Relaxed structures: amorphous SiO2/HfO2 with an oxide layer of 75% Bi and 25% Ge

Each slab has the added oxide between SiO2 below and HfO2 above. Learned potentials melted, quenched and relaxed it. DFT then relaxed only its middle, for up to 12 steps.

A slab (Bi6Ge2Hf24O109Si24), relaxed in r2SCAN:
165
Lattice="10.5 0 0 0 10.5 0 0 0 29" pbc="T T F"
O 7.251 0.693 5.099
O 0.292 7.362 5.13
O 4.544 0.043 5.183
O 9.718 9.804 5.215
O 3.735 7.748 5.324
O 1.915 9.595 5.255
O 0.119 4.393 5.548
O 5.562 2.706 5.573
Si 5.759 1.071 5.736
Si 0.486 8.895 5.699
Si 3.477 9.357 5.705
Si 8.717 0.44 5.831
O 9.642 1.796 5.829
O 4.323 5.068 5.829
Si 0.344 5.976 6.026
Si 3.5 6.407 6.286
Si 5.507 4.121 6.445
Si 10.071 3.192 6.542
O 1.92 6.02 6.504
O 6.832 5.11 6.576
O 9.479 6.137 6.956
O 5.866 0.78 7.332
O 8.721 3.647 7.307
O 0.529 8.757 7.334
O 3.595 9.379 7.333
O 8.28 10.356 7.302
Si 8.234 5.179 7.444
O 4.152 6.838 7.713
O 6.113 8.684 7.719
O 0.654 3.058 7.758
O 5.189 3.599 7.953
Si 6.819 10.139 7.986
Si 4.563 8.34 8.137
O 0.574 0.648 8.33
O 2.962 2.195 8.655
Si 0.458 9.596 8.706
Si 1.341 2.04 8.762
O 7.945 5.492 9.011
Si 4.282 3.032 9.19
O 9.558 9.273 9.471
O 7.05 10.224 9.577
O 4.44 8.534 9.7
O 1.594 9.248 9.804
O 3.842 4.351 10.056
O 5.127 2.096 10.196
O 0.906 2.477 10.248
Si 8.393 9.81 10.427
Si 7.804 4.907 10.518
O 8.288 3.346 10.58
O 6.251 5.05 10.962
O 8.797 0.736 11.078
Si 4.651 5.059 11.278
Si 4.308 8.158 11.25
O 4.088 6.579 11.441
Si 1.654 9.47 11.422
O 8.802 5.722 11.52
O 8.007 8.687 11.5
Si 8.634 2.223 11.697
O 1.328 0.494 11.845
Si 1.007 2.07 11.802
O 3.187 9.153 11.844
Bi 5.662 1.005 11.898
O 5.583 8.727 12.014
O 0.762 8.46 12.243
O 10.056 2.483 12.454
O 2.142 2.896 12.553
O 7.382 2.196 12.749
O 4.361 4.281 12.667
Si 6.995 8.343 12.754
Si 9.373 6.015 13.007
O 6.613 6.801 13.213
O 0.458 5.819 13.271
O 4.408 1.735 13.39
Si 3.515 3.099 13.413
O 9.126 7.564 13.546
O 7.091 9.438 13.927
O 8.567 5.09 14.096
Hf 0.817 7.671 14.058
Ge 7.028 5.868 14.657
O 3.071 3.448 14.918
O 0.421 9.692 14.882
Bi 7.842 2.838 15.093
O 2.529 8.107 15.057
O 6.316 4.372 15.16
Bi 8.715 8.834 15.493
Bi 1.19 4.058 15.669
Bi 5.161 10.158 15.783
O 7.159 7.101 15.882
O 10.257 7.263 15.886
Ge 1.824 9.528 15.928
O 6.554 1.388 16.003
O 10.414 2.398 15.969
O 3.062 0.254 16.064
O 1.942 3.365 17.532
O 5.331 8.519 17.457
O 1.359 8.759 17.478
O 8.296 3.095 17.561
O 1.349 5.851 17.723
Bi 3.376 7.053 17.733
O 8.522 8.378 17.745
O 4.988 0.506 17.822
O 8.541 0.549 17.817
O 4.996 2.997 17.846
O 5.22 5.801 17.829
Hf 10.123 1.836 17.894
O 8.58 5.835 17.855
O 1.427 0.83 17.974
Hf 10.238 7.093 17.992
Hf 6.72 1.853 18.123
Hf 6.846 7.058 18.052
Hf 3.279 1.885 18.162
O 10.303 3.316 19.24
Hf 5.041 4.421 19.325
Hf 8.516 4.444 19.299
Hf 1.555 4.521 19.298
O 3.283 8.58 19.307
Hf 5.062 9.616 19.336
Hf 1.487 9.805 19.326
Hf 8.56 9.691 19.353
O 10.343 8.527 19.49
O 6.8 3.291 19.598
O 6.774 8.494 19.567
O 6.761 0.548 19.745
O 3.23 3.259 19.653
O 3.271 5.803 19.665
O 3.301 0.566 19.772
O 10.216 0.556 19.79
O 6.831 5.81 19.773
O 10.297 5.802 19.779
O 1.533 4.667 21.439
O 5.032 4.665 21.437
O 8.53 4.668 21.44
O 1.534 9.918 21.436
O 5.031 9.914 21.438
O 8.53 9.917 21.435
O 1.533 1.944 21.632
O 5.031 1.941 21.632
O 8.531 1.944 21.631
O 1.531 7.193 21.63
O 5.031 7.19 21.632
O 8.531 7.192 21.631
Hf 3.281 0.827 21.923
Hf 6.781 0.827 21.922
Hf 10.281 0.83 21.919
Hf 3.28 6.076 21.92
Hf 6.78 6.076 21.923
Hf 10.28 6.078 21.923
Hf 1.533 3.413 23.023
Hf 5.032 3.412 23.021
Hf 8.532 3.412 23.022
Hf 1.532 8.663 23.019
Hf 5.032 8.66 23.021
Hf 8.532 8.663 23.019
O 3.281 2.263 23.449
O 6.782 2.263 23.448
O 10.281 2.265 23.447
O 3.282 4.704 23.394
O 6.779 4.703 23.395
O 10.281 4.706 23.395
O 3.28 7.512 23.445
O 6.781 7.513 23.448
O 10.281 7.516 23.447
O 3.281 9.953 23.395
O 6.782 9.954 23.394
O 10.28 9.956 23.388

A slab (Bi6Ge2Hf24O109Si24), relaxed in r2SCAN:
165
Lattice="10.5 0 0 0 10.5 0 0 0 30" pbc="T T F"
O 6.674 5.241 5.499
O 9.338 4.465 5.639
O 5.724 2.921 5.743
O 8.583 6.984 5.728
O 5.652 0.36 5.872
O 0.932 2.723 6.015
O 3.814 4.537 5.954
O 0.122 8.522 5.97
O 7.84 9.416 5.967
Si 8.158 5.497 6.128
O 5.369 8.294 6.119
O 1.144 0.239 6.213
Si 5.435 4.437 6.198
O 3.397 1.702 6.306
O 3.029 6.829 6.335
Si 9.041 8.372 6.384
Si 5.002 1.686 6.489
Si 6.322 9.556 6.533
Si 0.051 3.935 6.593
Si 1.845 1.586 6.716
O 1.177 5.092 6.815
Si 1.333 9.261 6.817
Si 2.759 5.348 6.917
O 2.973 9.179 6.86
Si 4.019 7.942 6.951
O 5.596 4.886 7.76
O 8.157 5.403 7.756
O 5.412 1.902 8.034
O 9.838 3.473 7.988
O 8.956 8.503 8.006
O 6.14 9.698 8.15
O 1.737 1.59 8.335
O 4.577 7.365 8.387
O 0.969 8.95 8.374
O 3.217 5.222 8.499
Si 8.679 4.283 8.806
Si 4.744 5.787 8.813
Si 9.995 9.21 9.019
O 9.903 0.354 9.068
O 7.448 3.324 9.264
Si 6.188 2.342 9.397
Si 0.84 1.047 9.58
Si 5.901 10.084 9.684
O 6.7 0.945 10.04
O 4.315 10.343 9.969
O 9.249 4.996 10.118
O 5.114 2.989 10.4
O 4.958 5.561 10.378
O 1.707 10.402 10.425
O 9.804 8.556 10.461
O 6.455 8.924 10.618
O 0.779 2.27 10.672
Si 3.187 0.036 11.098
O 2.801 4.032 11.082
Si 4.432 4.225 11.182
O 7.436 6.61 11.227
Si 8.614 5.52 11.515
Si 2.005 2.749 11.648
O 3.096 1.513 11.795
Si 6.867 7.982 11.836
O 7.952 4.297 12.322
O 9.821 6.247 12.327
O 3.493 9.523 12.318
Bi 10.088 8.286 12.493
O 4.773 4.324 12.735
O 5.513 7.73 12.729
O 8.003 8.649 12.807
O 1.525 3.006 13.188
Si 4.209 8.503 13.382
O 2.994 7.482 13.709
Bi 6.629 4.316 13.928
Bi 1.894 1.471 14.549
O 7.735 2.484 14.533
O 7.849 6.184 14.63
Bi 2.62 5.695 14.659
O 4.821 9.262 14.681
O 0.329 6.741 14.787
O 10.245 1.362 14.947
O 9.84 4.051 15.151
Ge 9.414 5.748 15.213
Si 9.122 2.594 15.302
Bi 6.779 8.492 15.327
O 4.662 5.81 15.385
O 0.079 8.932 16.032
O 2.296 2.662 16.168
Si 0.435 7.414 16.526
O 1.935 6.578 16.614
Hf 9.832 0.179 16.734
O 8.912 2.106 16.841
O 7.841 9.798 16.779
O 9.622 6.418 16.862
Ge 5.326 6.059 16.965
O 6.796 5.106 17.178
O 5.915 7.715 17.169
O 1.187 0.424 17.622
Bi 6.576 2.617 17.683
Hf 2.457 2.336 18.132
O 4.196 5.527 18.203
O 4.404 3.009 18.262
O 0.771 7.866 18.263
O 9.207 0.249 18.625
O 3.496 0.571 18.652
O 1.816 4.202 18.741
O 9.334 4.355 18.692
Hf 2.233 6.181 18.692
O 3.376 7.935 18.736
O 8.44 7.676 18.85
Hf 7.844 5.641 18.945
Hf 2.173 9.536 18.902
Hf 7.587 9.539 18.86
O 6.463 0.92 19.013
O 6.683 3.787 19.473
O 1.043 2.133 19.773
Hf 4.784 4.281 19.946
O 6.087 6.187 19.951
O 5.957 9.23 20.001
Hf 0.042 4.056 20.13
Hf 4.812 0.624 20.172
O 0.829 6.102 20.172
Hf 4.771 7.641 20.217
Hf 10.032 7.719 20.169
Hf 10.141 0.811 20.283
O 0.807 9.506 20.3
O 3.523 5.927 20.603
O 3.953 2.467 20.673
O 9.135 2.489 20.715
O 8.868 5.997 20.714
O 3.525 9.528 20.679
O 8.748 9.489 20.68
O 4.82 0.711 22.306
O 10.071 0.72 22.31
O 4.814 4.214 22.301
O 10.065 4.228 22.307
O 4.821 7.71 22.309
O 10.073 7.734 22.318
O 2.29 0.718 22.503
O 7.54 0.718 22.506
O 2.284 4.217 22.494
O 7.537 4.224 22.501
O 2.291 7.72 22.506
O 7.543 7.722 22.513
Hf 3.401 2.468 22.783
Hf 8.65 2.473 22.787
Hf 3.404 5.967 22.784
Hf 8.655 5.972 22.797
Hf 3.406 9.468 22.789
Hf 8.659 9.473 22.801
Hf 0.817 0.721 23.895
Hf 6.066 0.716 23.894
Hf 0.817 4.221 23.89
Hf 6.062 4.217 23.889
Hf 0.822 7.722 23.901
Hf 6.068 7.715 23.897
O 1.96 2.472 24.312
O 4.765 2.468 24.259
O 7.207 2.469 24.312
O 10.016 2.48 24.261
O 1.966 5.967 24.312
O 4.769 5.96 24.262
O 7.212 5.965 24.322
O 10.024 5.977 24.27
O 1.966 9.473 24.318
O 4.771 9.464 24.267
O 7.212 9.469 24.323
O 10.022 9.48 24.281

A slab (Bi6Ge2Hf24O109Si24), relaxed in r2SCAN:
165
Lattice="10.5 0 0 0 10.5 0 0 0 30" pbc="T T F"
O 9.456 5.36 5.499
O 6.75 5.894 5.521
O 4.896 7.964 5.495
O 4.37 0.25 5.796
O 0.571 7.324 5.796
O 1.628 4.806 5.882
O 2.514 9.02 5.897
O 4.18 5.397 5.953
Si 5.356 6.507 6.114
O 3.513 2.834 6.24
Si 0.357 5.767 6.235
Si 4.083 9.208 6.22
O 0.042 10.028 6.25
O 6.089 2.103 6.262
Si 8.049 5.33 6.326
Si 1.043 8.726 6.456
Si 4.574 1.642 6.614
Si 3.06 4.377 6.554
O 7.927 3.803 6.835
O 8.487 1.21 7.031
Si 7.349 2.369 7.243
Si 9.803 0.37 7.454
O 8.207 6.273 7.646
O 5.62 6.753 7.697
O 4.476 9.098 7.8
O 0.142 5.611 7.856
O 1.114 8.47 8.048
O 4.504 1.344 8.218
O 0.369 1.413 8.158
O 2.906 4.525 8.178
Si 4.758 7.742 8.634
O 9.441 9.755 8.582
O 6.78 2.412 8.779
Si 9.351 6.058 8.761
O 3.315 7.041 8.801
Si 0.017 8.71 9.206
Si 5.541 1.573 9.435
Si 3.079 5.568 9.404
O 9.587 7.445 9.527
Si 0.405 1.789 9.777
O 0.882 3.32 9.759
O 9.46 5.027 10.012
O 6.072 0.149 10.051
O 5.496 7.75 10.056
O 4.436 5.325 10.33
O 1.71 5.651 10.261
Si 0.465 4.642 10.531
O 0.724 9.157 10.546
O 9.559 1.57 10.639
O 1.633 1.116 10.651
O 4.82 2.351 10.665
Si 5.441 6.417 11.032
O 6.977 6.103 11.38
Si 5.891 10.062 11.559
O 4.414 9.419 11.728
O 0.412 4.513 12.136
Si 0.846 8.698 12.088
O 7.133 9.174 12.082
Si 1.79 1.037 12.246
O 2.253 7.886 12.189
Si 4.716 2.052 12.27
O 4.689 6.893 12.431
O 5.916 0.922 12.521
Bi 8.732 1.115 12.628
O 3.316 1.293 12.642
O 9.994 7.98 12.557
Si 3.768 8.238 12.615
Bi 7.94 7.354 12.841
O 1.132 10.154 12.847
O 0.886 2.138 13.096
O 4.805 3.346 13.163
O 8.193 2.962 13.265
Si 0.915 3.748 13.457
O 2.251 4.321 14.185
O 3.84 8.729 14.15
O 6.561 5.152 14.287
O 10.265 4.067 14.585
Hf 4.661 4.665 14.665
O 9.163 0.442 14.95
Hf 8.096 4.071 14.874
O 1.37 7.444 14.872
Ge 3.008 7.821 15.39
O 9.214 6.223 15.603
O 3.812 6.287 15.553
Bi 0.932 5.594 15.78
Bi 0.59 0.241 15.9
O 7.491 2.607 16.115
O 4.912 3.695 16.318
Hf 8.104 0.717 16.719
O 2.886 8.938 16.723
O 6.34 10.35 16.743
O 7.266 5.113 16.844
O 10.291 9.148 16.868
Si 8.7 5.793 17.094
O 10.03 1.449 17.333
O 9.76 4.55 17.358
Hf 6.451 3.456 17.871
Bi 3.273 3.545 18.17
Bi 6.124 8.867 18.211
O 8.743 6.889 18.311
O 8.299 9.783 18.432
O 7.867 1.893 18.526
O 4.075 7.256 18.505
Ge 2.825 8.562 18.476
O 4.824 2.123 18.568
O 1.306 7.302 18.562
Hf 9.731 3.1 18.8
Hf 10.098 8.71 18.794
O 1.204 2.51 18.931
O 5.116 4.668 18.86
O 1.526 9.758 19.024
O 4.132 9.765 18.989
O 7.816 4.272 19.253
O 2.785 4.829 19.896
O 10.185 4.775 20.018
Hf 4.523 6.13 20.084
O 6.378 9.947 20.107
Hf 8.07 0.575 20.156
Hf 4.797 0.843 20.16
Hf 1.085 0.911 20.163
Hf 8.335 5.918 20.195
Hf 1.228 6.065 20.21
O 9.919 10.075 20.293
O 6.468 6.81 20.503
O 9.769 2.025 20.602
O 9.917 7.296 20.608
O 2.951 1.571 20.682
O 6.458 1.896 20.744
O 2.878 7.279 20.754
O 1.165 0.746 22.307
O 4.675 0.746 22.308
O 8.166 0.745 22.311
O 1.165 5.997 22.307
O 4.672 5.997 22.309
O 8.165 5.994 22.311
O 1.164 3.27 22.5
O 4.667 3.271 22.501
O 8.164 3.269 22.507
O 1.167 8.521 22.499
O 4.669 8.521 22.503
O 8.167 8.52 22.505
Hf 2.917 2.157 22.791
Hf 6.415 2.154 22.796
Hf 9.914 2.155 22.794
Hf 2.917 7.407 22.791
Hf 6.418 7.404 22.795
Hf 9.916 7.406 22.793
Hf 1.166 4.741 23.889
Hf 4.667 4.741 23.891
Hf 8.165 4.74 23.894
Hf 1.168 9.991 23.889
Hf 4.67 9.991 23.892
Hf 8.168 9.99 23.894
O 2.918 0.783 24.259
O 6.417 0.781 24.27
O 9.917 0.783 24.266
O 2.914 3.593 24.315
O 6.413 3.59 24.321
O 9.917 3.592 24.318
O 2.915 6.033 24.261
O 6.416 6.031 24.268
O 9.915 6.033 24.265
O 2.917 8.843 24.316
O 6.418 8.84 24.32
O 9.919 8.842 24.317

A slab (Bi6Ge2Hf24O109Si24), relaxed in r2SCAN:
165
Lattice="10.5 0 0 0 10.5 0 0 0 30" pbc="T T F"
O 3.771 7.743 5.476
O 9.585 5.311 5.58
O 9.465 2.635 5.703
O 9.933 0.17 5.755
O 1.26 6.575 5.754
O 5.697 9.625 5.757
O 1.648 9.165 5.854
O 7.476 1.032 6.117
O 9.752 8.157 6.133
O 6.062 6.858 6.248
Si 2.315 7.725 6.173
Si 10.224 6.617 6.318
Si 5.131 8.196 6.263
Si 9.016 1.282 6.471
O 4.958 1.707 6.454
Si 9.757 3.975 6.508
Si 0.182 9.459 6.47
Si 6.038 0.501 6.58
O 5.662 4.224 6.822
O 0.708 3.971 7.225
Si 4.71 3.021 7.392
O 3.136 3.356 7.42
Si 5.891 5.716 7.422
O 8.655 4.036 7.697
O 2.402 7.455 7.783
O 4.741 8.423 7.834
O 9.818 6.382 7.89
O 0.458 9.829 8.046
O 6.136 0.165 8.14
O 9.345 1.273 8.092
Si 1.774 3.389 8.29
O 4.539 5.926 8.313
O 7.151 5.95 8.411
Si 8.667 5.42 8.531
Si 3.788 7.325 8.59
O 1.317 1.88 8.721
Si 0.189 0.711 8.88
O 5.104 2.772 8.936
O 1.875 4.529 9.471
Si 6.455 10.479 9.796
O 9.169 4.817 9.927
O 8.008 9.883 9.967
O 3.12 7.028 10.069
O 10.447 0.328 10.416
Si 5.765 2.887 10.402
O 6.536 1.482 10.515
Si 2.058 5.824 10.48
O 6.774 4.143 10.72
O 5.493 9.584 10.719
O 0.615 6.465 10.916
Si 9.186 9.989 11.065
Si 8.156 4.821 11.175
O 4.537 3.19 11.414
O 8.28 6.433 11.497
O 9.738 8.563 11.633
O 2.713 5.151 11.787
Si 9.83 6.965 11.807
O 8.785 0.393 12.326
O 8.892 4.065 12.39
Si 3.84 4.198 12.485
Bi 1.209 2.546 12.667
Bi 5.254 8.9 13.094
O 10.05 6.318 13.317
O 4.819 5.107 13.351
O 2.957 3.267 13.454
Si 9.469 4.808 13.743
Si 8.239 0.214 13.842
O 7.065 9.589 13.891
O 1.711 1.09 13.979
O 0.228 3.817 14.117
O 7.765 1.671 14.3
O 3.886 10.029 14.43
O 5.986 7.135 14.493
O 9.489 10.101 14.714
O 8.316 4.891 14.838
Si 2.747 0.45 15.087
Hf 4.858 5.409 15.311
O 5.471 3.444 15.646
Bi 7.57 7.362 15.811
O 1.499 10.228 15.929
Si 10.388 0.083 15.996
Bi 7.858 2.851 15.99
O 2.86 4.962 15.981
O 3.894 7.163 15.993
O 3.398 1.587 16.169
O 10.056 1.669 16.247
Bi 1.255 3.253 16.291
Bi 1.585 6.629 16.356
O 0.019 5.061 16.667
O 6.408 5.779 16.731
O 6.327 1.306 16.966
Ge 4.883 2.363 16.956
O 6.32 8.78 17.034
Ge 4.707 8.117 17.191
O 9.874 9.71 17.259
O 3.511 9.323 17.484
O 5.097 3.73 18.242
O 0.919 3.506 18.44
O 1.119 6.552 18.489
O 4.495 1.408 18.612
O 8.186 4.051 18.56
O 8.318 6.534 18.626
O 4.86 6.902 18.551
O 8.299 1.357 18.733
Hf 6.492 0.227 18.764
Hf 10.024 5.024 18.762
Hf 6.51 5.311 18.78
O 1.225 0.812 18.885
Hf 3.061 10.475 19.043
Hf 9.787 10.469 19.104
O 7.895 9.414 19.43
O 5.088 9.554 19.664
O 2.691 8.846 20.126
O 10.246 8.796 20.126
Hf 1.251 2.522 20.212
Hf 8.183 2.722 20.244
Hf 4.651 2.781 20.232
Hf 8.416 7.681 20.239
O 2.918 3.639 20.312
Hf 1.295 7.429 20.285
Hf 4.551 7.762 20.342
O 9.986 3.731 20.402
O 6.417 3.946 20.412
O 6.456 1.31 20.565
O 6.485 6.725 20.592
O 10.011 6.321 20.671
O 3.06 1.155 20.759
O 9.931 1.217 20.766
O 3.025 6.451 20.798
O 1.233 2.374 22.38
O 4.739 2.373 22.374
O 8.237 2.374 22.377
O 1.238 7.625 22.39
O 4.74 7.626 22.39
O 8.242 7.628 22.391
O 1.239 5.099 22.578
O 4.739 5.099 22.573
O 8.238 5.102 22.579
O 1.238 10.347 22.577
O 4.738 10.346 22.577
O 8.238 10.347 22.584
Hf 2.988 0.963 22.86
Hf 6.488 0.962 22.862
Hf 9.987 0.965 22.866
Hf 2.989 6.216 22.871
Hf 6.489 6.217 22.87
Hf 9.989 6.217 22.872
Hf 1.238 3.628 23.964
Hf 4.738 3.626 23.959
Hf 8.236 3.626 23.962
Hf 1.238 8.881 23.973
Hf 4.737 8.88 23.974
Hf 8.238 8.879 23.977
O 2.989 2.335 24.329
O 6.487 2.332 24.331
O 9.984 2.334 24.337
O 2.988 7.587 24.344
O 6.489 7.584 24.346
O 9.991 7.587 24.347
O 2.99 4.775 24.392
O 6.486 4.774 24.391
O 9.988 4.775 24.392
O 2.988 10.03 24.395
O 6.485 10.028 24.398
O 9.989 10.03 24.398

A slab (Bi6Ge2Hf24O109Si24), relaxed in r2SCAN:
165
Lattice="10.5 0 0 0 10.5 0 0 0 30" pbc="T T F"
O 0.125 0.099 5.489
O 0.422 7.996 5.546
O 2.744 9.601 5.696
O 8.546 9.056 5.792
O 8.246 1.367 5.913
Si 1.164 9.407 5.954
O 7.656 3.997 6.097
O 8.871 6.288 6.056
Si 9.131 0.048 6.195
Si 9.46 7.758 6.276
O 4.395 0.877 6.645
O 6.388 6.367 6.632
O 4.925 8.612 6.71
Si 7.702 5.45 6.832
Si 7.792 2.586 6.903
Si 3.871 9.848 6.88
O 3.899 6.18 7.353
Si 5.206 7.167 7.393
O 3.931 3.467 7.457
O 6.352 2.299 7.556
O 1.158 9.436 7.566
Si 4.771 2.083 7.689
O 9.299 10.493 7.825
O 9.624 7.905 7.912
O 8.867 2.793 8.114
Si 3.706 4.853 8.289
O 7.91 5.144 8.437
Si 10.282 9.322 8.372
O 3.472 9.816 8.468
O 2.251 5.004 8.987
O 5.641 7.363 8.958
O 4.45 1.598 9.202
Si 8.786 3.986 9.225
O 4.753 5.008 9.548
O 10.239 4.588 9.567
Si 3.774 0.232 9.778
O 0.078 9.306 9.917
Si 1.235 4.516 10.169
Si 5.429 6.354 10.194
O 8.02 3.608 10.59
O 2.588 0.741 10.757
O 1.331 2.976 10.759
O 4.702 9.87 10.758
O 6.833 5.97 10.893
O 1.553 5.613 11.301
O 4.537 7.207 11.262
Si 0.073 9.358 11.518
Si 1.483 1.577 11.602
Si 7.199 4.57 11.625
O 0.322 0.456 11.831
Si 4.9 8.688 11.849
O 1.175 8.236 12.017
O 9.083 9.036 12.024
O 5.852 3.921 12.129
O 6.467 8.775 12.149
Si 1.297 6.66 12.508
O 8.146 4.896 12.906
O 10.298 6.312 12.961
Si 7.816 8.905 13.015
O 1.867 2.042 13.13
Bi 4.726 2.459 13.093
O 3.971 8.925 13.146
Si 8.888 6.128 13.642
O 2.411 6.315 13.647
O 7.909 7.428 13.748
O 7.633 10.175 13.986
O 1.784 9.944 14.259
O 3.858 4.009 14.37
Si 3.397 9.735 14.434
O 6.369 2.353 14.516
O 4.274 0.585 14.555
O 10.04 8.545 14.669
Ge 1.151 1.996 14.784
Si 3.328 5.529 14.785
O 10.232 0.795 14.948
O 4.775 6.304 15.038
O 0.496 3.562 15.083
O 9.095 5.731 15.199
Si 0.438 9.778 15.156
Hf 7.861 0.927 15.511
Bi 6.658 4.382 15.458
O 3.484 8.906 15.82
O 2.186 1.546 16.074
O 8.439 2.978 16.127
O 2.56 5.546 16.198
Bi 4.398 1.985 16.42
Hf 9.284 7.723 16.388
Bi 5.205 7.831 16.424
Hf 9.963 4.361 16.539
O 8.234 9.545 16.601
O 0.532 9.394 16.731
O 6.458 0.931 16.856
O 7.489 6.735 16.889
O 0.132 6.287 17.064
O 5.819 3.919 17.306
Hf 1.93 6.011 18.068
O 3.981 7.216 18.098
Bi 2.146 9.864 18.134
O 0.673 3.986 18.194
O 3.953 1.174 18.309
O 8.645 4.674 18.416
O 9.086 0.897 18.456
O 9.126 7.959 18.544
Bi 7.358 2.568 18.579
O 1.289 1.356 18.711
O 3.078 4.228 18.676
Hf 7.872 9.772 18.657
O 1.542 7.849 18.759
Hf 7.593 6.439 18.872
O 6.452 8.246 19.091
Ge 1.958 2.903 19.203
O 6.54 0.457 19.523
O 5.93 5.858 19.806
O 0.75 5.963 19.976
Hf 4.673 7.727 19.971
Hf 4.772 0.996 20.081
Hf 10.214 1.006 20.103
O 5.792 2.87 20.095
Hf 4.57 4.426 20.082
Hf 9.94 4.455 20.066
Hf 10.472 7.932 20.105
O 0.844 9.784 20.081
O 3.878 9.594 20.359
O 3.316 2.598 20.529
O 8.741 2.687 20.523
O 0.747 2.912 20.521
O 8.84 9.666 20.507
O 3.486 6.184 20.577
O 8.747 6.225 20.563
O 4.648 0.924 22.186
O 9.9 0.925 22.197
O 4.648 4.431 22.191
O 9.899 4.428 22.198
O 4.647 7.924 22.188
O 9.9 7.922 22.197
O 2.121 0.924 22.383
O 7.372 0.925 22.387
O 2.118 4.428 22.378
O 7.373 4.426 22.388
O 2.117 7.921 22.384
O 7.372 7.926 22.39
Hf 3.237 2.677 22.665
Hf 8.49 2.675 22.678
Hf 3.238 6.175 22.67
Hf 8.49 6.177 22.681
Hf 3.236 9.673 22.667
Hf 8.488 9.675 22.68
Hf 0.655 0.923 23.778
Hf 5.898 0.924 23.772
Hf 0.656 4.424 23.779
Hf 5.902 4.425 23.775
Hf 0.653 7.922 23.782
Hf 5.897 7.925 23.776
O 4.605 2.676 24.14
O 4.604 6.184 24.149
O 4.605 9.676 24.14
O 1.802 2.677 24.195
O 7.046 2.675 24.199
O 9.86 2.675 24.152
O 1.802 6.17 24.202
O 7.045 6.173 24.203
O 9.857 6.181 24.158
O 1.803 9.672 24.201
O 7.046 9.675 24.203
O 9.861 9.677 24.151
